Relaxed structures from a DFT study of S on Si's site in SiGe (F-43m)

They can include metastable forms and reference structures, such as a clean host or a free molecule. Learned potentials proposed many of the starting structures, and made any amorphous part.

A periodic cell (Ge128SSi127, charge +2), relaxed in DD-r2SCAN (7.7% exact exchange):
256
Lattice="-11.077 11.077 11.077 11.077 -11.077 11.077 11.077 11.077 -11.077" pbc="T T T"
Si 9.692 9.693 -9.692
Ge 8.305 8.311 -8.306
Ge 8.306 13.837 -8.306
Si 9.69 6.928 -6.921
Si 6.92 9.694 -6.92
Si 9.694 12.457 -6.921
Si 6.925 15.225 -6.925
Ge 8.307 5.544 -5.536
Ge 13.846 5.54 -5.538
Ge 5.534 8.307 -5.535
Ge 11.076 8.31 -5.538
Ge 8.307 11.075 -5.538
Ge 5.537 13.845 -5.538
Si 6.921 6.927 -4.151
Si 12.457 6.922 -4.156
Si 4.151 9.699 -4.151
Si 9.692 9.693 -4.154
Si 6.926 12.463 -4.156
Si 4.157 15.235 -4.157
Si 4.149 4.158 -4.15
Ge 2.769 2.768 -2.769
Ge 8.307 2.771 -2.763
Ge 13.846 2.77 -2.768
Ge 5.539 5.538 -2.769
Ge 11.077 5.535 -2.773
Ge 16.611 5.535 -2.773
Ge 2.768 8.296 -2.768
Ge 8.309 8.308 -2.769
Ge 13.84 8.308 -2.771
Ge 5.543 11.077 -2.771
Ge 11.074 11.077 -2.769
Ge 2.772 13.85 -2.773
Si 4.15 1.386 -1.381
Si 9.69 1.386 -1.379
Si 1.381 4.148 -1.382
Si 17.99 4.141 -1.394
Si 6.921 4.157 -1.381
Si 12.457 4.151 -1.386
Si 4.159 6.926 -1.382
Si 9.691 6.92 -1.387
Si 15.218 6.913 -1.394
Si 1.397 9.733 -1.398
Si 6.928 9.694 -1.386
Si 12.456 9.691 -1.386
Si 4.166 12.472 -1.394
Si 1.394 15.244 -1.394
Ge 0.063 8.244 -0.063
Ge 2.769 -0.002 0
Ge 8.305 0.002 0.003
Ge 13.846 0 0.002
Ge 0.001 2.76 -0.001
Ge 5.534 2.773 -0.001
Ge 11.076 2.77 0.002
Ge 16.613 2.764 0
Ge 2.768 5.539 -0.011
Ge 8.309 5.538 0
Ge 13.84 5.537 0
Ge 5.548 8.306 -0.001
Ge 11.074 8.306 -0.001
Ge 2.796 11.08 -0.002
Ge 8.31 11.079 -0.001
Ge 5.543 13.848 0
Ge 0.002 13.874 -0.002
Ge 2.771 16.621 0
Ge 0.001 19.388 -0.001
Si 1.397 12.475 1.344
Si 4.153 -1.384 1.385
Si 9.692 -1.384 1.385
Si 15.23 -1.384 1.385
Si 1.385 1.38 1.387
Si 6.92 1.388 1.386
Si 12.464 1.388 1.384
Si 17.998 1.38 1.383
Si -1.385 4.137 1.385
Si 4.151 4.156 1.392
Si 9.692 4.154 1.385
Si 15.233 4.156 1.378
Si 1.397 6.91 1.426
Si 6.928 6.922 1.387
Si 12.456 6.922 1.383
S -1.385 9.693 1.385
Si 4.17 9.692 1.385
Si 9.692 9.692 1.385
Si 6.928 12.463 1.383
Si -1.385 15.248 1.385
Si 4.151 15.229 1.378
Si 1.385 18.006 1.383
Ge 2.769 -2.767 2.77
Ge 13.846 -2.769 2.768
Ge 0.001 -0.002 2.771
Ge 5.537 0 2.768
Ge 11.078 0.002 2.767
Ge 16.614 -0.002 2.77
Ge 2.771 2.764 2.769
Ge 8.307 2.77 2.768
Ge 13.849 2.773 2.77
Ge 0.002 5.511 2.772
Ge 5.543 5.537 2.769
Ge 11.074 5.538 2.769
Ge -2.833 8.244 2.833
Ge 2.796 8.305 2.772
Ge 8.31 8.306 2.771
Ge 13.836 8.306 2.771
Ge 0.063 11.141 2.833
Ge 5.548 11.079 2.771
Ge 2.768 13.846 2.781
Ge -2.773 13.874 2.772
Ge 0.001 16.626 2.771
Ge 5.534 16.612 2.77
Si 6.921 -1.386 4.149
Si 12.462 -1.383 4.149
Si 9.694 1.386 4.149
Si 15.227 -4.15 4.156
Si 1.387 -1.386 4.157
Si 4.156 1.381 4.156
Si 15.233 1.386 4.151
Si 1.394 4.142 4.164
Si 6.926 4.151 4.156
Si 12.462 4.157 4.151
Si -1.344 6.91 4.168
Si 4.166 6.913 4.164
Si 9.693 6.92 4.157
Si 15.224 6.926 4.152
Si -4.168 9.733 4.168
Si 1.397 9.652 4.168
Si 6.928 9.691 4.156
Si 12.456 9.694 4.156
Si -1.426 12.475 4.168
Si 4.159 12.459 4.152
Si -4.165 15.244 4.164
Si 1.381 15.237 4.152
Si 6.921 15.228 4.151
Si 4.15 17.999 4.151
Ge 13.846 -5.539 5.537
Ge 5.536 -2.769 5.533
Ge 11.078 -2.771 5.529
Ge 2.772 0.001 5.542
Ge 8.306 0.002 5.529
Ge 13.848 0 5.533
Ge -0.001 2.764 5.541
Ge 5.537 2.77 5.537
Ge 11.076 2.771 5.533
Ge -2.782 5.539 5.538
Ge 2.772 5.535 5.543
Ge 8.306 5.535 5.542
Ge 13.844 5.538 5.539
Ge -5.539 8.296 5.538
Ge 5.543 8.308 5.541
Ge 11.074 8.308 5.539
Ge 2.768 11.089 5.538
Ge 8.309 11.077 5.539
Ge 0.011 13.846 5.538
Ge 5.539 13.847 5.539
Ge -5.543 13.85 5.543
Ge 0.002 8.305 5.566
Ge -2.773 11.08 5.566
Si 9.685 -6.921 6.926
Si 6.912 -4.164 6.911
Si 12.458 -4.151 6.918
Si 4.156 -1.391 6.926
Si 9.692 -1.384 6.906
Si 1.385 1.381 6.926
Si 6.925 1.382 6.918
Si 12.471 1.395 6.911
Si -1.379 4.156 6.921
Si 4.157 4.15 6.927
Si 9.698 4.152 6.926
Si -4.152 6.926 6.929
Si 1.394 6.913 6.936
Si 6.926 6.922 6.926
Si 12.462 6.927 6.921
Si -6.921 9.699 6.921
Si -1.385 9.693 6.941
Si 4.151 9.686 6.921
Si 9.692 9.692 6.923
Si -4.165 12.472 6.936
Si 1.381 12.459 6.929
Si 6.921 12.458 6.92
Si -1.392 15.229 6.921
Si 4.149 15.227 6.92
Ge 11.088 -5.538 8.309
Ge 8.304 -2.772 8.281
Ge 5.538 0.012 8.309
Ge 11.079 0.003 8.281
Ge -2.771 2.773 8.305
Ge 2.767 2.77 8.308
Ge 8.295 2.769 8.309
Ge -5.54 5.538 8.31
Ge -0.001 5.537 8.314
Ge 5.537 5.54 8.308
Ge 11.076 5.544 8.306
Ge -8.305 8.307 8.305
Ge -2.771 8.307 8.318
Ge 2.771 8.308 8.314
Ge 8.307 8.31 8.308
Ge -5.541 11.077 8.314
Ge 0.001 11.079 8.318
Ge 5.534 11.078 8.305
Ge 11.076 11.075 8.308
Ge 8.307 13.841 8.306
Si 9.651 -4.167 9.679
Si 6.909 -1.425 9.679
Si -1.384 1.388 9.69
Si 4.147 1.382 9.695
Si 9.733 1.398 9.679
Si -4.151 4.157 9.691
Si 1.385 4.151 9.696
Si 6.925 4.16 9.695
Si -6.921 6.927 9.691
Si -1.383 6.922 9.698
Si 4.156 6.922 9.696
Si 9.694 6.928 9.691
Si -9.69 9.694 9.69
Si -4.156 9.694 9.698
Si 1.385 9.691 9.698
Si 6.92 9.691 9.69
Si 4.15 12.458 9.691
Si 9.69 12.457 9.691
Ge 8.244 0.064 11.014
Ge 8.304 -5.566 11.075
Ge 5.51 -2.772 11.075
Ge 2.759 0.002 11.076
Ge -0.003 2.77 11.077
Ge 5.538 2.769 11.066
Ge -2.77 5.538 11.079
Ge 2.772 5.535 11.077
Ge 8.306 5.549 11.076
Ge -5.54 8.308 11.079
Ge 0.001 8.306 11.08
Ge 5.537 8.31 11.077
Ge 8.305 11.075 11.076
Si 6.909 -4.167 12.421
Si 4.136 -1.384 12.462
Si 1.379 1.386 12.464
Si 6.909 1.398 12.503
Si -1.385 4.154 12.462
Si 4.156 4.152 12.469
Si -4.157 6.921 12.461
Si 1.387 6.92 12.463
Si 6.921 6.928 12.464
Ge -0.003 0.002 13.848
Ge 5.51 0.003 13.849
Ge -2.768 2.77 13.847
Ge 2.763 2.771 13.847
Ge -0.001 5.538 13.845
Ge 5.536 5.544 13.847
Ge -2.772 8.306 13.844
Ge 5.538 -5.538 13.858
Si -1.386 1.388 15.234
Si 4.141 1.395 15.241
Si 1.38 4.157 15.233
Si -1.387 6.922 15.226
Ge 2.763 0 16.618
Ge 0 2.773 16.619
Ge -2.77 5.537 16.61
Si 1.38 1.386 18.003

A periodic cell (Ge128SSi127, charge +1, net moment 1 μB), relaxed in DD-r2SCAN (7.7% exact exchange):
256
Lattice="-11.077 11.077 11.077 11.077 -11.077 11.077 11.077 11.077 -11.077" pbc="T T T"
Si 9.691 9.695 -9.691
Ge 8.305 8.312 -8.307
Si 9.686 6.931 -6.917
Si 6.921 9.695 -6.922
Ge 8.305 5.541 -5.536
Ge 13.85 5.541 -5.536
Ge 5.537 8.308 -5.538
Ge 11.076 8.312 -5.536
Ge 8.307 11.077 -5.538
Ge 5.54 13.847 -5.542
Si 4.151 4.155 -4.152
Si 15.228 4.152 -4.152
Si 6.92 6.926 -4.151
Si 12.457 6.925 -4.152
Si 9.691 9.695 -4.152
Si 6.925 12.466 -4.156
Si 4.159 15.237 -4.162
Si 9.686 4.16 -4.146
Ge 2.768 2.768 -2.769
Ge 8.305 2.77 -2.765
Ge 13.847 2.77 -2.764
Ge 5.537 5.539 -2.768
Ge 11.076 5.541 -2.765
Ge 2.773 8.305 -2.771
Ge 8.307 8.308 -2.768
Ge 5.54 11.073 -2.771
Si 4.154 1.386 -1.385
Si 9.691 1.386 -1.382
Si 15.231 1.383 -1.382
Si 6.921 4.155 -1.382
Si 12.46 4.155 -1.382
Si 17.998 4.152 -1.386
Si 4.151 6.921 -1.382
Si 9.691 6.925 -1.382
Si 15.228 6.921 -1.386
Si 6.924 9.695 -1.382
Si 4.166 12.487 -1.397
Si 1.409 15.243 -1.397
Ge 2.841 11.005 -0.072
Ge 2.769 0.002 0
Ge 8.307 0 0.001
Ge 13.846 0 0.002
Ge 19.384 0.001 0
Ge -0.001 2.768 0
Ge 5.538 2.768 0
Ge 11.076 2.77 0.002
Ge 16.615 2.769 0.001
Ge 2.77 5.533 -0.001
Ge 8.307 5.539 0
Ge 13.845 5.539 0.001
Ge 5.54 8.305 -0.004
Ge 11.077 8.308 0
Ge 8.313 11.076 -0.001
Ge 5.554 13.848 -0.002
Ge 2.771 16.632 -0.002
Si 4.154 -1.382 1.383
Si 9.692 -1.385 1.384
Si 15.231 -1.385 1.386
Si 1.384 1.385 1.385
Si 6.923 1.385 1.385
Si 12.461 1.385 1.385
Si 18 1.385 1.385
Si 4.154 4.151 1.386
Si 9.692 4.154 1.386
Si 15.231 4.154 1.384
Si 1.384 6.913 1.385
Si 6.925 6.921 1.389
Si 12.461 6.923 1.385
Si 4.166 9.68 1.41
Si 9.695 9.692 1.386
S 1.384 12.462 1.385
Si 6.933 12.462 1.385
Si -1.397 15.243 1.41
Si 4.165 15.243 1.36
Si 1.384 18.01 1.385
Ge 2.77 -2.764 2.77
Ge 8.307 -2.769 2.769
Ge 13.845 -2.769 2.769
Ge -0.001 0.002 2.77
Ge 5.538 0.001 2.769
Ge 11.076 0 2.768
Ge 16.615 0 2.769
Ge -2.77 2.768 2.769
Ge 2.769 2.768 2.77
Ge 8.307 2.769 2.769
Ge 13.846 2.77 2.768
Ge -0.002 5.533 2.77
Ge 5.54 5.535 2.77
Ge 11.077 5.539 2.769
Ge -2.772 8.306 2.774
Ge 2.771 8.292 2.771
Ge 8.311 8.306 2.77
Ge -0.073 11.005 2.842
Ge 5.554 11.075 2.771
Ge 2.841 13.918 2.842
Ge -0.003 16.632 2.771
Si 4.151 -4.152 4.152
Si 15.228 -4.152 4.155
Si 1.383 -1.382 4.155
Si 6.921 -1.386 4.152
Si 12.46 -1.385 4.151
Si -1.385 1.386 4.154
Si 4.154 1.384 4.154
Si 9.691 1.383 4.151
Si 15.231 1.386 4.151
Si -4.153 4.155 4.152
Si 1.385 4.151 4.155
Si 6.924 4.151 4.155
Si 12.462 4.155 4.151
Si -1.383 6.921 4.152
Si 4.159 6.915 4.16
Si 9.694 6.921 4.155
Si 1.409 9.68 4.166
Si 6.93 9.686 4.16
Si 4.166 12.436 4.166
Si -1.397 12.487 4.166
Si -4.162 15.237 4.16
Si 1.359 15.243 4.166
Ge 8.307 -5.539 5.538
Ge 13.846 -5.538 5.539
Ge 5.537 -2.769 5.538
Ge 11.076 -2.771 5.535
Ge 2.768 0.001 5.539
Ge 8.305 0 5.535
Ge 13.847 -0.001 5.533
Ge 0 2.768 5.539
Ge 5.538 2.769 5.539
Ge 11.075 2.77 5.533
Ge -2.769 5.539 5.538
Ge 2.769 5.535 5.541
Ge 8.308 5.538 5.539
Ge 13.846 5.54 5.535
Ge -5.539 8.308 5.538
Ge -0.005 8.305 5.541
Ge 5.54 8.305 5.541
Ge 11.077 8.308 5.539
Ge -2.772 11.073 5.541
Ge 8.311 11.077 5.541
Ge -5.543 13.847 5.541
Ge 5.54 13.851 5.541
Ge 2.771 11.075 5.555
Ge -0.003 13.848 5.555
Si 6.92 -4.157 6.921
Si 12.457 -4.156 6.921
Si 4.151 -1.386 6.921
Si 9.686 -1.391 6.916
Si 15.228 -1.382 6.922
Si 1.384 1.385 6.923
Si 6.921 1.38 6.921
Si 12.461 1.385 6.913
Si -1.383 4.155 6.921
Si 4.155 4.151 6.925
Si 9.694 4.152 6.922
Si -4.152 6.926 6.921
Si 1.388 6.921 6.925
Si 6.925 6.92 6.926
Si 12.465 6.925 6.921
Si -6.922 9.695 6.922
Si -1.383 9.695 6.925
Si 4.159 9.686 6.931
Si 9.694 9.691 6.925
Si -4.156 12.466 6.925
Si 1.384 12.462 6.933
Si 6.925 12.457 6.925
Ge 8.307 -8.308 8.308
Ge 5.537 -5.539 8.308
Ge 11.076 -5.542 8.306
Ge 2.769 -2.769 8.308
Ge 8.305 -2.772 8.306
Ge 0 0 8.308
Ge 5.534 0 8.306
Ge 11.075 -0.002 8.292
Ge -2.766 2.77 8.306
Ge 2.768 2.769 8.308
Ge 8.305 2.774 8.306
Ge 13.848 2.771 8.292
Ge -5.537 5.541 8.306
Ge 0 5.539 8.308
Ge 5.538 5.538 8.308
Ge 11.072 5.541 8.306
Ge -8.308 8.312 8.306
Ge -2.769 8.308 8.308
Ge 2.769 8.306 8.312
Ge 8.308 8.308 8.309
Ge -5.539 11.077 8.308
Ge -0.002 11.076 8.313
Ge 5.54 11.077 8.312
Si 9.692 -9.693 9.692
Si 12.46 -6.926 9.692
Si 9.686 -4.162 9.687
Si 1.383 -1.385 9.692
Si 6.915 -1.391 9.686
Si 12.436 -1.397 9.68
Si -1.382 1.386 9.692
Si 4.151 1.383 9.692
Si 9.68 1.36 9.68
Si -4.147 4.16 9.686
Si 1.385 4.154 9.692
Si 6.921 4.152 9.695
Si -6.918 6.931 9.686
Si -1.383 6.925 9.691
Si 4.155 6.921 9.695
Si 9.694 6.925 9.695
Si -9.692 9.695 9.692
Si -4.153 9.695 9.691
Si 1.385 9.692 9.695
Si 6.924 9.691 9.695
Ge 11.004 2.842 11.005
Ge 8.305 -5.542 11.077
Ge 5.534 -2.771 11.077
Ge 11.075 -2.785 11.075
Ge 2.767 0 11.077
Ge 8.291 -0.002 11.075
Ge 0.001 2.77 11.077
Ge 5.533 2.77 11.076
Ge -2.766 5.54 11.077
Ge 2.768 5.539 11.077
Ge 8.305 5.541 11.073
Ge -5.537 8.312 11.077
Ge 0 8.308 11.078
Ge 5.538 8.308 11.077
Ge 11.075 8.313 11.076
Si 9.68 -1.397 12.437
Si 9.691 -6.926 12.46
Si 6.921 -4.156 12.458
Si 4.151 -1.385 12.46
Si 1.384 1.385 12.462
Si 6.913 1.385 12.462
Si -1.382 4.155 12.46
Si 4.151 4.155 12.463
Si -4.153 6.925 12.458
Si 1.384 6.923 12.462
Si 6.921 6.925 12.466
Ge 5.538 -5.538 13.846
Ge 2.768 -2.769 13.846
Ge 0.001 0 13.847
Ge 5.533 -0.001 13.847
Ge -2.764 2.77 13.847
Ge 2.767 2.77 13.847
Ge 8.291 2.771 13.848
Ge 0 5.539 13.846
Ge 5.534 5.541 13.847
Ge -5.537 5.541 13.851
Si 4.155 -4.152 15.229
Si 1.385 -1.385 15.231
Si 6.921 -1.382 15.229
Si -1.382 1.383 15.232
Si 4.151 1.386 15.232
Si -4.153 4.152 15.229
Si 1.383 4.154 15.231
Si -1.386 6.921 15.229
Ge 2.768 0 16.616
Ge 0 2.769 16.616
Si 1.384 1.385 18
Si -1.386 4.151 17.999
Ge 0 0.001 19.385

A periodic cell (Ge128SSi127), relaxed in DD-r2SCAN (7.7% exact exchange):
256
Lattice="-11.077 11.077 11.077 11.077 -11.077 11.077 11.077 11.077 -11.077" pbc="T T T"
Si 9.692 9.693 -9.691
Ge 8.305 8.31 -8.306
Si 9.689 6.927 -6.92
Si 6.921 9.694 -6.921
Ge 8.306 5.54 -5.537
Ge 13.843 5.542 -5.534
Ge 5.536 8.31 -5.536
Ge 11.075 8.31 -5.536
Ge 8.31 11.079 -5.541
Ge 5.54 13.847 -5.541
Si 4.152 4.155 -4.152
Si 6.921 6.925 -4.152
Si 4.151 9.695 -4.151
Si 9.69 9.694 -4.152
Si 6.928 12.464 -4.159
Si 4.156 15.234 -4.158
Si 9.689 4.157 -4.15
Si 12.458 6.929 -4.148
Ge 2.768 2.769 -2.769
Ge 8.305 2.77 -2.767
Ge 13.846 2.77 -2.768
Ge 5.536 5.54 -2.767
Ge 11.075 5.541 -2.767
Ge 16.613 5.537 -2.771
Ge 8.305 8.31 -2.767
Ge 5.542 11.079 -2.773
Si 4.151 1.385 -1.382
Si 9.692 1.386 -1.384
Si 15.23 1.384 -1.384
Si 1.383 4.153 -1.385
Si 6.921 4.155 -1.383
Si 12.46 4.154 -1.384
Si 17.998 4.152 -1.386
Si 4.151 6.926 -1.382
Si 9.69 6.924 -1.383
Si 15.229 6.922 -1.386
Si 6.92 9.695 -1.382
Si 4.163 12.473 -1.394
Si 1.396 15.24 -1.394
Ge 2.847 10.999 -0.078
Ge 2.768 0.001 0.001
Ge 8.308 0.001 0
Ge 13.845 0.001 0.001
Ge 19.385 0 0.001
Ge 0 2.768 0.001
Ge 5.538 2.769 0.001
Ge 11.078 2.768 0.001
Ge 16.615 2.769 0
Ge 2.769 5.537 0
Ge 8.31 5.536 0.002
Ge 13.845 5.538 0
Ge 5.542 8.304 0.002
Ge 11.076 8.308 0.001
Ge 8.309 11.077 0
Ge 5.544 13.848 -0.001
Ge 2.77 16.622 -0.001
Ge -0.001 19.386 0
Si 4.153 -1.384 1.384
Si 9.694 -1.383 1.384
Si 15.228 -1.383 1.386
Si 1.384 1.385 1.385
Si 6.923 1.385 1.385
Si 12.461 1.385 1.385
Si 18 1.385 1.385
Si -1.385 4.153 1.384
Si 4.153 4.153 1.386
Si 9.694 4.152 1.385
Si 15.228 4.152 1.384
Si 1.384 6.92 1.385
Si 6.928 6.918 1.388
Si 12.461 6.923 1.385
Si 4.163 9.683 1.396
Si 9.692 9.692 1.386
S 1.384 12.462 1.385
Si 6.926 12.462 1.385
Si -1.395 15.24 1.396
Si 4.163 15.24 1.373
Si 1.384 18.003 1.385
Ge 2.769 -2.768 2.77
Ge 8.31 -2.766 2.768
Ge 13.845 -2.769 2.77
Ge 0 0.001 2.768
Ge 5.538 0 2.769
Ge 11.078 0.001 2.769
Ge 16.615 0 2.77
Ge -2.769 2.769 2.769
Ge 2.768 2.768 2.768
Ge 8.308 2.769 2.77
Ge 13.845 2.768 2.769
Ge -0.001 5.537 2.77
Ge 5.54 5.536 2.771
Ge 11.077 5.538 2.77
Ge 16.612 5.536 2.768
Ge 2.77 8.302 2.771
Ge 8.309 8.306 2.771
Ge -0.079 10.999 2.847
Ge 5.544 11.075 2.771
Ge 2.847 13.924 2.848
Ge -0.002 16.622 2.771
Si 15.229 -4.153 4.155
Si 1.383 -1.384 4.154
Si 6.921 -1.386 4.152
Si 12.46 -1.385 4.153
Si -1.383 1.385 4.152
Si 4.151 1.384 4.152
Si 9.692 1.384 4.153
Si 15.23 1.386 4.153
Si -4.153 4.155 4.152
Si 1.385 4.153 4.154
Si 6.924 4.152 4.155
Si 12.462 4.154 4.153
Si -1.383 6.926 4.152
Si 4.156 6.919 4.157
Si 9.693 6.922 4.155
Si -4.152 9.695 4.152
Si 1.396 9.683 4.164
Si 6.927 9.69 4.157
Si -1.395 12.473 4.164
Si 4.163 12.45 4.164
Si -4.158 15.234 4.157
Si 1.373 15.24 4.164
Si 6.92 15.229 4.152
Si 4.151 17.997 4.152
Ge 5.536 -2.771 5.537
Ge 11.075 -2.771 5.536
Ge 2.768 0 5.538
Ge 8.305 -0.001 5.536
Ge 13.846 0 5.537
Ge 0 2.769 5.538
Ge 5.535 2.768 5.536
Ge 11.076 2.77 5.537
Ge -2.768 5.54 5.537
Ge 2.77 5.536 5.541
Ge 8.309 5.537 5.541
Ge 13.847 5.541 5.536
Ge -5.537 8.31 5.537
Ge 0.002 8.304 5.543
Ge 5.539 8.306 5.54
Ge 11.078 8.31 5.536
Ge -2.774 11.079 5.543
Ge 2.77 11.075 5.545
Ge 8.309 11.076 5.541
Ge -5.541 13.847 5.541
Ge -0.002 13.848 5.545
Ge 5.542 13.844 5.543
Si 6.921 -4.156 6.921
Si 12.458 -4.16 6.918
Si 4.152 -1.386 6.922
Si 9.689 -1.387 6.919
Si 1.384 1.385 6.923
Si 6.917 1.382 6.918
Si 12.461 1.385 6.92
Si -1.384 4.155 6.922
Si 4.155 4.152 6.925
Si 9.694 4.152 6.926
Si -4.153 6.925 6.922
Si 1.387 6.918 6.929
Si 6.924 6.921 6.925
Si 12.464 6.929 6.918
Si -6.922 9.694 6.922
Si -1.383 9.695 6.92
Si 4.156 9.69 6.927
Si 9.693 9.691 6.924
Si -4.16 12.464 6.929
Si 1.384 12.462 6.927
Si 6.928 12.459 6.929
Si 4.151 15.229 6.92
Ge 8.31 -8.309 8.311
Ge 11.075 -5.541 8.306
Ge 2.767 -2.766 8.311
Ge 8.306 -2.771 8.307
Ge 13.843 -2.773 8.304
Ge -0.001 0 8.308
Ge 5.536 -0.001 8.306
Ge 11.075 -0.002 8.302
Ge -2.768 2.77 8.306
Ge 2.769 2.769 8.308
Ge 8.303 2.767 8.304
Ge 13.847 2.771 8.302
Ge -5.538 5.54 8.307
Ge 0.001 5.536 8.311
Ge 5.54 5.537 8.31
Ge 11.079 5.542 8.304
Ge -8.307 8.31 8.306
Ge -2.768 8.31 8.306
Ge 2.77 8.306 8.31
Ge 8.309 8.306 8.31
Ge -5.542 11.079 8.311
Ge -0.001 11.077 8.309
Ge 5.54 11.076 8.31
Si 9.694 -9.693 9.695
Si 9.689 -4.158 9.69
Si 1.383 -1.383 9.695
Si 6.919 -1.387 9.69
Si 12.45 -1.394 9.683
Si -1.385 1.386 9.693
Si 4.153 1.384 9.692
Si 9.682 1.373 9.683
Si -4.15 4.157 9.69
Si 1.385 4.152 9.695
Si 6.925 4.152 9.695
Si -6.921 6.927 9.69
Si -1.384 6.924 9.691
Si 4.155 6.922 9.694
Si 9.694 6.92 9.695
Si -9.692 9.693 9.692
Si -4.153 9.694 9.691
Si 1.385 9.692 9.693
Si 6.924 9.691 9.694
Ge 10.999 2.847 10.999
Ge 8.305 -5.541 11.076
Ge 5.536 -2.771 11.076
Ge 11.075 -2.776 11.076
Ge 2.768 0.001 11.078
Ge 8.301 -0.002 11.076
Ge 0 2.768 11.078
Ge 5.537 2.77 11.077
Ge -2.768 5.541 11.076
Ge 2.769 5.538 11.078
Ge 8.303 5.542 11.08
Ge -5.537 8.31 11.076
Ge 0 8.308 11.077
Ge 5.535 8.311 11.079
Si 6.917 -4.16 12.459
Si 4.153 -1.385 12.461
Si 9.682 -1.394 12.45
Si 1.384 1.385 12.462
Si 6.919 1.385 12.462
Si -1.385 4.154 12.461
Si 4.153 4.154 12.463
Si -4.149 6.929 12.459
Si 1.384 6.923 12.462
Si 6.917 6.929 12.465
Ge 2.769 -2.769 13.846
Ge 8.303 -2.773 13.844
Ge 0 0.001 13.845
Ge 5.537 0 13.847
Ge -2.769 2.77 13.847
Ge 2.768 2.768 13.845
Ge 8.301 2.771 13.848
Ge -5.535 5.542 13.844
Ge -0.001 5.538 13.846
Ge 5.536 5.541 13.848
Si 4.155 -4.153 15.229
Si 1.385 -1.383 15.229
Si -1.385 1.384 15.231
Si 4.153 1.386 15.231
Si 1.383 4.152 15.229
Si -1.387 6.922 15.229
Ge 2.769 0 16.615
Ge -0.001 2.769 16.615
Ge -2.772 5.537 16.614
Ge 2.767 5.536 16.613
Si 1.384 1.385 18
Si -1.387 4.152 17.999
Ge 0 0 19.385
